Relaxed point defects in GaBO3 (R-3c)

Each is one defect in a periodic cell, named by the atoms that it adds and removes. Nearby atoms may have rearranged, and its site needn't be the most stable one. Unless it was free, the lattice is the bulk crystal's, which may come from another functional.

One interstitial Ga atom (B22Ga23O66, charge +1), relaxed in r2SCAN:
111
Lattice="-2.2861 -1.3199 9.4656 -9.1444 2.6398 -4.7328 2.2861 -9.2391 -4.7328" pbc="T T T"
Ga -6.876 -3.971 -7.126
O -5.499 -6.627 -5.968
B -2.257 -6.634 -5.975
O -5.24 -3.848 -6.036
O -7.816 -2.633 -6.041
O -2.97 -7.811 -5.919
B -6.878 -6.6 -5.936
O -7.545 -5.397 -5.916
Ga -4.562 -5.389 -4.88
Ga -6.962 -1.275 -4.886
O -6.335 -2.807 -3.951
O -3.55 -4.091 -3.936
B -6.931 -4.011 -3.694
B -2.208 -4.002 -3.683
O 0.685 -9.124 -3.58
B 0.018 -7.921 -3.561
O -3.888 -6.711 -3.579
O 0.712 -6.742 -3.58
O -1.519 -5.173 -3.562
O -6.132 -5.117 -3.551
O -8.289 -4.014 -3.568
O -8.443 -1.204 -3.578
O -8.422 1.187 -3.567
B -4.602 -7.888 -3.523
O -1.361 -7.893 -3.528
O -5.937 -0.07 -3.546
B -9.111 0 -3.519
Ga -4.578 -2.653 -3.445
Ga -6.864 -6.574 -2.383
Ga -2.306 -6.56 -2.37
Ga -9.105 -2.655 -2.368
Ga -6.84 1.278 -2.394
Ga -4.564 -2.628 -1.318
O -0.903 -9.225 -1.201
O -2.964 -8.004 -1.189
O -5.239 -6.535 -1.218
O -0.723 -6.471 -1.197
O -7.774 -5.287 -1.192
B -0.034 -5.284 -1.245
O -3.209 -5.213 -1.219
O -0.701 -4.08 -1.186
O -7.488 -2.531 -1.226
O -0.855 -1.268 -1.196
O -3.012 -0.167 -1.214
O -7.626 -0.108 -1.201
O -9.857 1.46 -1.184
B -4.568 -5.354 -1.089
B -6.937 -1.281 -1.08
B -2.213 -1.273 -1.071
O -5.313 -4.238 -0.835
O -2.809 -2.477 -0.813
O -5.596 -1.191 -0.827
Ga -9.106 -7.908 -0.007
Ga -4.573 -7.921 -0.017
Ga -0.04 -7.933 -0.021
Ga -9.182 0.026 -0.002
Ga -6.952 -4.026 0.092
Ga -2.182 -4.008 0.122
Ga -4.581 0.106 0.114
O -3.658 -6.579 1.138
O -8.454 -1.436 1.135
O 0.691 -9.356 1.172
O -6.181 -7.837 1.157
O -1.613 -7.82 1.175
O -8.242 -6.616 1.17
B -6.863 -6.645 1.189
B -2.286 -6.63 1.181
O -6.185 -5.461 1.216
O -1.578 -5.443 1.217
O -8.51 -3.822 1.153
O -5.948 -2.668 1.242
B -9.174 -2.609 1.152
O -8.261 1.351 1.174
O -3.847 -3.818 1.276
O -1.328 -2.651 1.278
B -4.571 -2.643 1.328
O -3.905 -1.434 1.272
O -6.195 0.178 1.261
Ga -2.282 -9.269 2.351
Ga -4.565 -5.301 2.351
Ga -6.866 -1.301 2.35
Ga -2.269 -1.311 2.362
O -5.235 -6.78 3.44
B -6.859 -3.96 3.373
O -7.584 -2.785 3.426
O -0.692 -9.125 3.531
O -3.169 -7.953 3.527
B -0.006 -7.937 3.521
O -0.68 -6.737 3.527
B -2.257 -3.992 3.549
O -5.483 -3.935 3.46
O -2.921 -2.779 3.549
O -9.853 -1.159 3.485
O -5.245 -1.141 3.484
B -9.146 0.027 3.521
B -4.568 0.043 3.513
O -9.819 1.218 3.528
O -2.978 -5.165 3.567
O -0.887 -3.996 3.552
O -7.774 -0.022 3.562
Ga -4.481 -2.576 4.61
Ga -2.25 -6.626 4.703
O -6.12 -2.364 5.537
B -6.864 -1.248 5.789
O -1.4 -5.246 5.883
O -3.943 -4.071 5.928
O -1.607 -2.506 5.908
O -3.658 -1.316 5.893
B -2.281 -1.306 5.914
O -6.193 -0.067 5.917
Ga -2.326 -3.948 7.07

One interstitial Ga atom (B22Ga23O66, charge +2, atomic moments summing to 0.9 μB), loosely relaxed in r2SCAN:
111
Lattice="-2.2861 -1.3199 9.4656 -9.1444 2.6398 -4.7328 2.2861 -9.2391 -4.7328" pbc="T T T"
Ga -6.881 -3.981 -7.109
O -5.502 -6.631 -5.968
B -2.262 -6.618 -5.964
O -5.243 -3.841 -5.971
O -7.797 -2.643 -5.989
O -2.975 -7.797 -5.925
B -6.882 -6.606 -5.937
O -7.551 -5.405 -5.916
Ga -4.567 -5.408 -4.861
Ga -6.971 -1.263 -4.859
O -3.569 -4.119 -3.794
O -6.352 -2.771 -3.791
O 0.692 -9.116 -3.58
B 0.023 -7.914 -3.56
O -3.883 -6.724 -3.574
O 0.711 -6.732 -3.571
O -1.521 -5.179 -3.558
O -6.14 -5.123 -3.562
O -8.295 -4.014 -3.557
B -6.941 -4.018 -3.647
B -2.196 -4.005 -3.648
O -8.457 -1.2 -3.571
O -5.936 -0.057 -3.558
O -8.43 1.19 -3.571
B -4.596 -7.903 -3.534
O -1.356 -7.89 -3.53
Ga -4.576 -2.652 -3.532
B -9.124 0.005 -3.534
Ga -6.869 -6.591 -2.386
Ga -2.297 -6.581 -2.365
Ga -9.124 -2.653 -2.363
Ga -6.848 1.299 -2.398
O -0.909 -9.237 -1.21
O -2.971 -8.022 -1.195
O -5.246 -6.537 -1.218
O -0.715 -6.473 -1.193
O -7.773 -5.293 -1.188
B -0.021 -5.288 -1.229
O -3.209 -5.226 -1.206
O -0.689 -4.083 -1.192
Ga -4.568 -2.634 -1.232
O -7.504 -2.526 -1.203
O -0.849 -1.269 -1.207
O -3.005 -0.16 -1.203
O -7.624 -0.104 -1.206
O -9.856 1.451 -1.193
B -4.567 -5.365 -1.127
B -6.949 -1.278 -1.117
B -2.203 -1.265 -1.117
O -5.352 -4.234 -0.98
O -2.792 -2.511 -0.973
O -5.576 -1.165 -0.971
Ga -9.107 -7.899 -0.003
Ga -4.572 -7.921 -0.017
Ga -0.038 -7.944 -0.026
Ga -9.182 0.019 -0.001
Ga -6.968 -4.03 0.084
Ga -2.175 -4.019 0.098
Ga -4.578 0.125 0.096
O -3.661 -6.586 1.144
O 0.692 -9.359 1.17
O -6.174 -7.82 1.163
O -1.61 -7.817 1.17
O -8.236 -6.604 1.18
B -6.859 -6.63 1.19
B -2.287 -6.628 1.18
O -6.177 -5.438 1.208
O -1.579 -5.442 1.213
O -8.499 -3.827 1.194
O -3.867 -3.82 1.215
O -5.952 -2.659 1.209
B -9.169 -2.616 1.171
O -1.348 -2.639 1.225
O -8.454 -1.441 1.151
O -3.902 -1.44 1.206
O -6.191 0.154 1.222
O -8.255 1.339 1.172
B -4.575 -2.64 1.308
Ga -4.555 -5.304 2.348
Ga -2.266 -1.301 2.346
Ga -2.276 -9.25 2.355
Ga -6.877 -1.297 2.352
B -6.857 -3.961 3.394
O -0.693 -9.124 3.532
O -3.175 -7.941 3.529
B -0.006 -7.937 3.525
O -5.24 -6.756 3.479
O -0.675 -6.734 3.537
B -2.262 -3.986 3.53
O -0.892 -3.983 3.543
O -5.48 -3.943 3.491
O -7.565 -2.781 3.487
O -2.932 -2.775 3.509
O -9.852 -1.161 3.489
O -5.254 -1.164 3.493
B -9.145 0.025 3.522
B -4.572 0.028 3.511
O -9.821 1.214 3.532
O -2.977 -5.161 3.551
O -7.771 -0.017 3.557
Ga -4.463 -2.572 4.615
Ga -2.249 -6.619 4.701
O -6.08 -2.37 5.681
B -6.863 -1.238 5.828
O -1.394 -5.259 5.891
O -3.928 -4.076 5.904
O -1.61 -2.509 5.897
O -3.658 -1.31 5.89
B -2.281 -1.307 5.91
O -6.185 -0.067 5.918
Ga -2.307 -3.95 7.062

One interstitial B atom (B23Ga22O66, charge +3), loosely relaxed in r2SCAN:
111
Lattice="-2.2861 -1.3199 9.4656 -9.1444 2.6398 -4.7328 2.2861 -9.2391 -4.7328" pbc="T T T"
Ga -6.872 -3.982 -7.119
O -5.499 -6.619 -5.968
O -5.242 -3.833 -5.971
O -2.992 -7.773 -5.94
B -6.876 -6.602 -5.941
B -2.291 -6.59 -5.939
O -7.546 -5.401 -5.923
O -7.747 -2.648 -5.932
Ga -6.925 -1.26 -4.855
Ga -4.593 -5.367 -4.841
O 0.684 -9.091 -3.579
B 0.009 -7.891 -3.553
O -3.885 -6.699 -3.57
O 0.68 -6.695 -3.559
O -6.1 -5.169 -3.575
B -6.764 -3.993 -3.567
O -8.117 -3.906 -3.557
B -2.309 -3.864 -3.572
O -3.762 -3.778 -3.624
O -5.959 -2.777 -3.615
B -4.574 -2.645 -3.63
O -3.99 -1.379 -3.622
O -8.434 -1.21 -3.583
O -5.995 -0.07 -3.577
B -9.114 -0.004 -3.561
O -8.44 1.191 -3.583
B -4.593 -7.888 -3.547
O -1.372 -7.867 -3.528
O -1.706 -5.077 -3.549
Ga -6.873 -6.62 -2.386
Ga -9.108 -2.655 -2.363
Ga -6.876 1.315 -2.398
Ga -2.303 -6.573 -2.347
O -0.902 -9.242 -1.21
O -2.97 -8.049 -1.175
O -5.251 -6.551 -1.207
O -0.687 -6.462 -1.184
B -4.579 -5.378 -1.16
O -7.795 -5.302 -1.217
B 0.02 -5.283 -1.212
O -3.217 -5.241 -1.183
O -0.66 -4.085 -1.217
O -7.49 -2.522 -1.199
B -6.925 -1.278 -1.164
B -2.221 -1.283 -1.166
O -0.867 -1.28 -1.22
O -3.012 -0.169 -1.194
O -7.604 -0.107 -1.216
O -9.845 1.451 -1.201
O -5.38 -4.229 -1.129
O -2.811 -2.552 -1.124
O -5.532 -1.159 -1.115
Ga -4.581 -2.652 -0.902
Ga -4.562 -7.981 0.002
Ga -9.126 -7.899 -0.011
Ga 0.009 -7.915 -0.014
Ga -6.994 -4.054 0.043
Ga -9.175 0.012 -0.015
Ga -2.14 -4.035 0.059
Ga -4.583 0.156 0.065
O -8.465 -1.445 1.144
O 0.678 -9.35 1.168
O -6.153 -7.821 1.177
O -1.583 -7.825 1.177
O -8.226 -6.604 1.165
B -6.848 -6.632 1.173
O -3.652 -6.637 1.168
B -2.274 -6.644 1.184
O -1.567 -5.455 1.2
O -6.165 -5.434 1.173
O -8.498 -3.829 1.187
O -3.877 -3.822 1.153
B -9.177 -2.623 1.162
O -5.94 -2.646 1.157
O -1.346 -2.645 1.18
O -3.893 -1.447 1.17
O -6.182 0.162 1.196
O -8.251 1.333 1.163
B -4.569 -2.639 1.361
Ga -4.555 -5.322 2.335
Ga -6.89 -1.282 2.339
Ga -2.245 -1.29 2.341
Ga -2.293 -9.263 2.359
B -6.85 -3.957 3.399
O -0.72 -9.124 3.537
O -3.205 -7.926 3.539
B -0.032 -7.936 3.516
O -5.261 -6.712 3.542
O -0.689 -6.729 3.531
O -2.98 -5.153 3.527
B -2.26 -3.979 3.502
O -0.89 -3.98 3.528
O -5.468 -3.939 3.459
O -7.549 -2.77 3.481
O -2.944 -2.775 3.461
O -9.847 -1.167 3.483
O -5.259 -1.198 3.511
B -9.15 0.022 3.522
B -4.56 0.005 3.53
O -9.832 1.208 3.535
O -7.774 -0.018 3.552
Ga -4.473 -2.601 4.613
Ga -2.302 -6.589 4.709
O -1.408 -5.269 5.893
O -3.914 -4.014 5.875
O -1.615 -2.498 5.876
B -6.93 -1.402 5.902
O -3.683 -1.321 5.878
B -2.299 -1.303 5.889
O -6.178 -0.273 5.913
Ga -2.286 -3.934 7.055

One interstitial B atom (B23Ga22O66, charge +2, atomic moments summing to 0.8 μB), loosely relaxed in r2SCAN:
111
Lattice="-2.2861 -1.3199 9.4656 -9.1444 2.6398 -4.7328 2.2861 -9.2391 -4.7328" pbc="T T T"
Ga -6.87 -3.974 -7.129
O -5.496 -6.618 -5.955
O -5.246 -3.841 -6.013
O -7.771 -2.641 -5.957
O -2.982 -7.792 -5.921
B -6.874 -6.6 -5.936
B -2.285 -6.607 -5.938
O -7.543 -5.397 -5.921
Ga -6.914 -1.28 -4.863
Ga -4.582 -5.348 -4.846
O -6.002 -2.786 -3.756
O -3.736 -3.811 -3.749
O -3.978 -1.339 -3.75
O 0.681 -9.097 -3.574
B 0.007 -7.897 -3.553
O -3.89 -6.694 -3.57
O 0.682 -6.702 -3.563
O -6.1 -5.153 -3.556
O -1.686 -5.093 -3.568
B -6.784 -3.986 -3.616
O -8.141 -3.917 -3.578
B -2.305 -3.885 -3.611
O -8.427 -1.211 -3.582
O -5.984 -0.079 -3.555
O -8.43 1.188 -3.567
B -4.596 -7.883 -3.537
O -1.373 -7.872 -3.529
B -4.574 -2.645 -3.521
B -9.108 -0.006 -3.547
Ga -6.872 -6.603 -2.373
Ga -2.31 -6.568 -2.352
Ga -9.106 -2.652 -2.367
Ga -6.86 1.305 -2.381
Ga -4.575 -2.641 -1.45
O -0.903 -9.235 -1.198
O -2.97 -8.039 -1.173
O -5.25 -6.546 -1.19
O -0.698 -6.464 -1.19
O -7.779 -5.288 -1.203
B -0.003 -5.277 -1.212
O -3.216 -5.233 -1.201
O -0.684 -4.081 -1.199
O -7.486 -2.521 -1.224
O -0.862 -1.281 -1.193
O -3.009 -0.169 -1.206
O -7.607 -0.104 -1.192
O -9.849 1.456 -1.194
B -4.578 -5.37 -1.122
B -6.925 -1.276 -1.126
B -2.218 -1.283 -1.12
O -5.34 -4.217 -1.012
O -2.829 -2.52 -0.994
O -5.547 -1.186 -0.997
Ga -4.565 -7.977 0.006
Ga -9.117 -7.902 -0.002
Ga 0.003 -7.917 -0.016
Ga -9.181 0.021 -0.003
Ga -6.948 -4.016 0.068
Ga -2.19 -4.014 0.094
Ga -4.574 0.106 0.097
O -8.466 -1.443 1.138
O 0.678 -9.352 1.174
O -6.157 -7.829 1.18
O -1.585 -7.823 1.18
O -8.228 -6.612 1.167
B -6.849 -6.636 1.179
O -3.652 -6.629 1.166
B -2.275 -6.639 1.185
O -1.57 -5.451 1.201
O -6.167 -5.444 1.183
O -8.503 -3.829 1.16
O -3.863 -3.827 1.201
O -5.947 -2.651 1.185
B -9.177 -2.621 1.155
O -1.336 -2.648 1.215
O -3.894 -1.438 1.214
O -6.188 0.169 1.221
O -8.256 1.342 1.177
B -4.569 -2.641 1.267
Ga -4.556 -5.301 2.338
Ga -6.873 -1.302 2.335
Ga -2.288 -9.268 2.362
Ga -2.267 -1.303 2.35
B -6.854 -3.96 3.395
O -7.562 -2.776 3.446
O -0.703 -9.12 3.541
O -3.196 -7.934 3.536
B -0.015 -7.93 3.524
O -5.255 -6.732 3.522
O -0.687 -6.729 3.525
O -2.98 -5.155 3.547
B -2.261 -3.979 3.526
O -0.89 -3.982 3.538
O -5.475 -3.947 3.458
O -2.935 -2.774 3.514
O -9.848 -1.172 3.493
O -5.26 -1.182 3.529
B -9.146 0.016 3.526
B -4.563 0.012 3.538
O -9.825 1.205 3.539
O -7.772 -0.027 3.557
Ga -4.5 -2.608 4.612
Ga -2.295 -6.594 4.706
O -1.409 -5.267 5.896
O -3.929 -4.021 5.909
O -1.613 -2.499 5.899
B -6.916 -1.388 5.861
O -3.682 -1.325 5.887
B -2.3 -1.306 5.9
O -6.179 -0.247 5.908
Ga -2.298 -3.944 7.07

O in place of one Ga atom (B22Ga21O67, charge +1, atomic moments summing to 1.8 μB), relaxed in r2SCAN:
110
Lattice="-2.2861 -1.3199 9.4656 -9.1444 2.6398 -4.7328 2.2861 -9.2391 -4.7328" pbc="T T T"
Ga -6.87 -3.96 -7.054
O -2.995 -7.793 -5.921
B -6.869 -6.604 -5.919
O -5.49 -6.594 -5.935
B -2.31 -6.6 -5.924
O -7.554 -5.407 -5.88
O -5.257 -3.82 -5.884
O -7.772 -2.628 -5.92
Ga -4.572 -5.278 -4.742
Ga -6.865 -1.317 -4.725
B -4.572 -7.913 -3.557
O -1.404 -7.886 -3.556
O -3.885 -6.719 -3.555
O -6.162 -5.142 -3.552
B -6.862 -3.956 -3.551
O -6.178 -2.764 -3.55
O -8.471 -1.225 -3.56
O -5.953 -0.015 -3.551
B -0.019 -7.902 -3.5
O 0.693 -6.728 -3.543
O -1.592 -5.155 -3.549
O -8.239 -3.971 -3.541
O -3.652 -3.951 -3.537
B -2.278 -3.964 -3.537
O -3.876 -1.193 -3.527
B -9.142 -0.013 -3.544
O -8.42 1.125 -3.505
O 0.584 -9.101 -3.372
Ga -6.84 -6.58 -2.418
Ga -2.304 -6.594 -2.353
Ga -9.14 -2.653 -2.368
Ga -4.591 -2.641 -2.383
Ga -6.872 1.314 -2.369
O -2.993 -8.046 -1.181
O -5.246 -6.463 -1.201
O -0.697 -6.458 -1.179
B -9.117 -5.318 -1.177
O -7.753 -5.328 -1.168
B -4.561 -5.271 -1.186
O -3.183 -5.262 -1.178
B -0.005 -5.27 -1.187
O -5.248 -4.078 -1.191
O -0.684 -4.063 -1.208
O -7.54 -2.534 -1.186
O -2.937 -2.482 -1.174
B -6.852 -1.337 -1.181
O -5.472 -1.329 -1.177
O -7.539 -0.147 -1.176
O -9.836 1.437 -1.163
O -0.934 -9.25 -1.122
B -2.41 -1.26 -1.094
O -0.905 -1.26 -1.112
O -2.999 -0.072 -1.132
Ga -4.59 -7.912 -0.014
Ga -0.009 -7.922 0.003
Ga -6.841 -3.974 -0.012
Ga -2.277 -3.971 0.018
Ga -9.128 -0.006 -0.012
Ga -4.619 0.02 0.03
O -1.379 -2.62 1.144
O -8.228 1.325 1.149
O 0.681 -9.379 1.179
O -6.181 -7.807 1.173
O -1.615 -7.778 1.16
B -6.852 -6.614 1.195
O -3.678 -6.592 1.177
B -2.302 -6.588 1.172
O -6.153 -5.416 1.159
O -1.6 -5.403 1.187
O -8.42 -3.856 1.181
O -3.88 -3.829 1.185
B -9.102 -2.669 1.15
O -5.947 -2.647 1.184
B -4.571 -2.638 1.185
O -8.448 -1.461 1.178
O -3.889 -1.441 1.187
O -6.176 0.129 1.195
O -8.207 -6.522 1.28
Ga -2.327 -9.203 2.309
Ga -4.567 -5.274 2.376
Ga -6.842 -1.339 2.362
Ga -2.299 -1.33 2.423
O -9.702 1.191 3.43
O -0.767 -9.076 3.458
O -3.217 -7.919 3.528
O -5.273 -6.722 3.543
B -2.284 -3.977 3.547
O -0.907 -3.968 3.532
O -9.865 -1.199 3.526
B -9.133 -0.033 3.519
O -0.676 -6.765 3.556
O -2.973 -5.167 3.556
B -6.856 -3.954 3.565
O -5.475 -3.955 3.56
O -7.548 -2.763 3.557
O -2.974 -2.782 3.563
O -5.268 -1.2 3.567
O -7.755 -0.041 3.561
B -4.591 0 3.573
Ga -2.297 -6.646 4.713
Ga -4.572 -2.643 4.743
O -1.338 -5.333 5.855
O -3.864 -4.089 5.943
O -1.598 -2.53 5.921
B -6.866 -1.328 5.915
B -2.287 -1.33 5.933
O -6.187 -0.129 5.91
O -3.669 -1.357 5.983
Ga -2.196 -4.069 6.978
O -2.536 -1.615 8.986

O in place of one Ga atom (B22Ga21O67, charge -1), loosely relaxed in r2SCAN:
110
Lattice="-2.2861 -1.3199 9.4656 -9.1444 2.6398 -4.7328 2.2861 -9.2391 -4.7328" pbc="T T T"
Ga -6.874 -3.863 -7.007
O -2.969 -7.8 -5.912
B -6.855 -6.594 -5.9
O -5.482 -6.598 -5.872
B -2.293 -6.597 -5.921
O -7.553 -5.397 -5.932
O -5.266 -3.831 -5.888
O -7.784 -2.613 -5.884
Ga -4.58 -5.302 -4.712
Ga -6.867 -1.286 -4.704
O 2.093 -8.783 -4.231
O 0.876 -8.981 -3.56
B -4.535 -7.942 -3.561
O -1.286 -7.945 -3.575
B 0.05 -7.792 -3.613
O -3.843 -6.745 -3.554
O 0.73 -6.636 -3.584
O -1.597 -5.175 -3.573
O -3.669 -3.984 -3.555
B -2.287 -3.979 -3.572
O -8.479 -1.261 -3.568
O -6.172 -5.169 -3.53
O -8.239 -3.982 -3.55
B -6.861 -3.977 -3.535
O -6.172 -2.784 -3.538
O -3.866 -1.213 -3.546
B -9.107 -0.012 -3.487
O -5.926 -0.036 -3.518
O -8.397 1.077 -3.304
Ga -6.886 -6.632 -2.352
Ga -2.278 -6.6 -2.366
Ga -4.576 -2.666 -2.358
Ga -6.86 1.263 -2.319
O -0.881 -9.253 -1.268
O -0.947 -1.361 -1.343
O -2.952 -8.071 -1.227
O -5.241 -6.485 -1.178
O -0.674 -6.48 -1.218
O -7.795 -5.29 -1.163
B -4.562 -5.296 -1.178
O -3.184 -5.286 -1.191
B -0.019 -5.269 -1.18
O -5.265 -4.112 -1.169
O -0.706 -4.092 -1.197
O -7.544 -2.542 -1.172
O -3.014 -2.528 -1.18
O -5.473 -1.35 -1.173
B -2.263 -1.341 -1.236
O -2.966 -0.132 -1.172
O -9.84 1.457 -1.162
B -6.851 -1.357 -1.142
O -7.524 -0.171 -1.096
Ga -4.575 -7.945 -0.035
Ga -0.007 -7.937 -0.006
Ga -6.89 -3.988 -0.016
Ga -2.279 -3.929 -0.017
Ga -9.133 0.003 0.024
Ga -4.54 -0.033 -0.03
O 0.711 -9.378 1.107
O -1.638 -7.764 1.06
B -2.31 -6.579 1.123
O -6.211 -7.851 1.155
B -6.887 -6.688 1.154
O -3.695 -6.6 1.16
O -6.256 -5.467 1.177
O -1.621 -5.389 1.155
O -8.457 -3.822 1.221
O -3.896 -3.85 1.184
O -5.946 -2.652 1.182
B -4.568 -2.65 1.183
B -9.15 -2.628 1.2
O -1.367 -2.622 1.18
O -3.85 -1.464 1.19
O -8.447 -1.447 1.201
O -6.113 0.112 1.183
O -8.185 1.306 1.156
O -8.304 -6.575 1.335
Ga -2.297 -9.247 2.318
Ga -4.595 -5.299 2.35
Ga -0.005 -5.282 2.351
Ga -2.267 -1.428 2.426
Ga -6.849 -1.323 2.375
O -0.736 -8.995 3.231
B -0.042 -7.897 3.448
O -9.764 1.192 3.416
O -3.21 -7.904 3.544
O -5.287 -6.734 3.528
O -0.681 -6.653 3.549
O -2.982 -5.162 3.519
O -5.484 -3.974 3.533
B -2.282 -3.981 3.542
O -0.91 -3.952 3.542
O -2.988 -2.803 3.545
O -5.238 -1.214 3.535
B -9.141 0.027 3.532
B -4.549 -0.025 3.503
B -6.858 -3.961 3.565
O -7.543 -2.773 3.568
O -9.822 -1.19 3.576
O -7.732 -0.042 3.57
Ga -2.279 -6.553 4.687
Ga -4.566 -2.658 4.746
O -3.662 -1.308 5.828
O -1.38 -5.259 5.925
O -3.887 -4.12 5.858
O -1.6 -2.517 5.87
B -6.845 -1.343 5.918
B -2.284 -1.32 5.896
O -6.172 -0.139 5.906
Ga -2.276 -3.913 7.126

O in place of one Ga atom (B22Ga21O67, charge -3), loosely relaxed in r2SCAN:
110
Lattice="-2.2861 -1.3199 9.4656 -9.1444 2.6398 -4.7328 2.2861 -9.2391 -4.7328" pbc="T T T"
Ga -6.865 -3.999 -7.116
O -2.991 -7.772 -5.92
B -6.852 -6.58 -5.894
O -5.474 -6.596 -5.851
B -2.303 -6.581 -5.924
O -5.255 -3.806 -5.852
O -7.759 -2.63 -5.924
O -7.519 -5.374 -5.827
Ga -4.594 -5.273 -4.72
Ga -6.87 -1.299 -4.718
O -1.415 -7.861 -3.571
O 0.676 -6.704 -3.554
O -1.592 -5.154 -3.562
B -2.282 -3.966 -3.59
O -8.455 -1.258 -3.553
O -3.854 -1.196 -3.556
B -4.555 -7.91 -3.549
B -0.01 -7.922 -3.485
O -3.875 -6.711 -3.542
O -6.16 -5.148 -3.497
O -8.225 -3.962 -3.533
B -6.847 -3.958 -3.52
O -3.659 -3.962 -3.547
O -6.157 -2.765 -3.525
O -5.921 -0.017 -3.533
B -9.111 -0.018 -3.434
O 0.619 -9.05 -3.267
O -8.419 1.095 -3.303
Ga -2.286 -6.59 -2.362
Ga -9.14 -2.649 -2.354
Ga -6.869 1.339 -2.365
Ga -6.888 -6.62 -2.325
Ga -4.534 -2.63 -2.347
O -0.941 -9.207 -1.156
O -3.001 -8.03 -1.179
O -5.237 -6.457 -1.175
O -0.683 -6.449 -1.186
O -7.778 -5.282 -1.163
B -4.549 -5.271 -1.173
O -3.172 -5.26 -1.179
B 0.01 -5.259 -1.191
O -5.242 -4.081 -1.174
O -0.675 -4.06 -1.207
O -7.526 -2.532 -1.164
O -2.961 -2.514 -1.173
O -5.459 -1.329 -1.171
O -3.014 -0.097 -1.19
B -6.836 -1.341 -1.146
B -2.252 -1.283 -1.093
O -7.512 -0.157 -1.107
O -9.834 1.475 -1.12
O -1.024 -1.28 -0.35
Ga -4.61 -7.919 0.006
Ga 0.002 -7.92 0.007
Ga -6.862 -3.997 0.004
Ga -2.254 -3.9 0.024
Ga -9.117 0.028 -0.007
Ga -4.543 0.027 0.006
O -1.609 -7.764 1.133
O 0.699 -9.361 1.161
O -6.166 -7.782 1.188
B -6.891 -6.586 1.224
O -3.667 -6.585 1.173
B -2.29 -6.582 1.155
O -6.134 -5.396 1.17
O -1.597 -5.395 1.166
O -8.433 -3.824 1.197
O -3.89 -3.82 1.177
B -9.116 -2.643 1.178
O -5.954 -2.63 1.186
B -4.577 -2.626 1.177
O -8.451 -1.441 1.202
O -3.882 -1.444 1.173
O -6.145 0.138 1.194
O -8.203 1.322 1.173
O -8.2 -6.553 1.36
O -1.369 -2.737 1.365
Ga -2.259 -9.251 2.364
Ga -4.573 -5.269 2.35
Ga -6.859 -1.302 2.377
Ga -2.257 -1.295 2.38
O -0.732 -9.056 3.389
O -9.787 1.183 3.4
O -3.22 -7.895 3.523
B -0.031 -7.947 3.52
O -2.96 -5.154 3.513
B -2.27 -3.958 3.533
O -5.478 -3.943 3.536
O -2.971 -2.774 3.52
O -5.265 -1.182 3.532
B -9.16 0.033 3.526
O -5.273 -6.704 3.553
O -0.675 -6.692 3.564
O -0.893 -3.978 3.588
B -6.856 -3.948 3.571
O -7.543 -2.755 3.564
O -9.847 -1.189 3.554
O -7.753 -0.032 3.582
B -4.587 0.021 3.562
Ga -2.274 -6.634 4.703
Ga -4.552 -2.632 4.707
O -3.87 -4.119 5.805
O -1.583 -2.511 5.805
O -3.655 -1.268 5.759
O -1.351 -5.301 5.893
B -6.836 -1.324 5.92
B -2.275 -1.313 5.866
O -6.158 -0.127 5.915
Ga -2.212 -3.998 7.007
O -3.218 -2.525 7.648
